Relaxed crystal structures

Mn7O8 (C2), relaxed in r2SCAN+U:
{"group": "C2", "cell": {"a": 8.935, "b": 9.737, "c": 6.333, "beta": 134.86}, "sites": [["Mn", "2a", 0, 0, 0], ["Mn", "2a", 0, 0.4948, 0], ["Mn", "2b", 0, 0.5053, 0.5], ["Mn", "4c", 0.19, 0.2355, 0.892], ["Mn", "4c", 0.2011, 0.7613, 0.5064], ["O", "4c", 0.0395, 0.624, 0.8031], ["O", "4c", 0.0622, 0.1231, 0.2767], ["O", "4c", 0.2155, 0.372, 0.1556], ["O", "4c", 0.2434, 0.8747, 0.2828]]}

Mn2V3O5 (Immm), relaxed in r2SCAN+U:
{"group": "Immm", "cell": {"a": 3.13, "b": 4.339, "c": 15.371}, "sites": [["Mn", "4i", 0, 0, 0.1984], ["V", "2a", 0, 0, 0], ["V", "4i", 0, 0, 0.3999], ["O", "2d", 0.5, 0, 0.5], ["O", "4j", 0.5, 0, 0.0972], ["O", "4j", 0.5, 0, 0.3027]]}

Mn2V5O8 (C2/m), relaxed in r2SCAN+U:
{"group": "C2/m", "cell": {"a": 10.204, "b": 6.035, "c": 5.303, "beta": 90.51}, "sites": [["Mn", "4i", 0.3366, 0, 0.4462], ["V", "2a", 0, 0, 0], ["V", "2b", 0, 0.5, 0], ["V", "2c", 0, 0, 0.5], ["V", "4e", 0.25, 0.25, 0], ["O", "4i", 0.1672, 0, 0.2335], ["O", "4i", 0.3253, 0, 0.8139], ["O", "8j", 0.0854, 0.2469, 0.7684]]}

MnV3O4 (R-3m), relaxed in r2SCAN+U:
{"group": "R-3m", "cell": {"a": 3.158, "c": 28.492}, "sites": [["Mn", "3a", 0, 0, 0], ["V", "3b", 0, 0, 0.5], ["V", "6c", 0, 0, 0.2481], ["O", "6c", 0, 0, 0.1259], ["O", "6c", 0, 0, 0.3777]]}

Mn2V5O8 (C2), relaxed in r2SCAN+U:
{"group": "C2", "cell": {"a": 10.208, "b": 5.892, "c": 6.427, "beta": 122.69}, "sites": [["Mn", "4c", 0.1529, 0, 0.4564], ["V", "2a", 0, 0.029, 0], ["V", "2a", 0, 0.5149, 0], ["V", "2b", 0, 0.5256, 0.5], ["V", "4c", 0.2384, 0.2756, 0.9927], ["O", "4c", 0.0031, 0.2744, 0.7568], ["O", "4c", 0.0183, 0.7684, 0.7822], ["O", "4c", 0.2335, 0.5288, 0.1885], ["O", "4c", 0.2466, 0.0226, 0.2329]]}
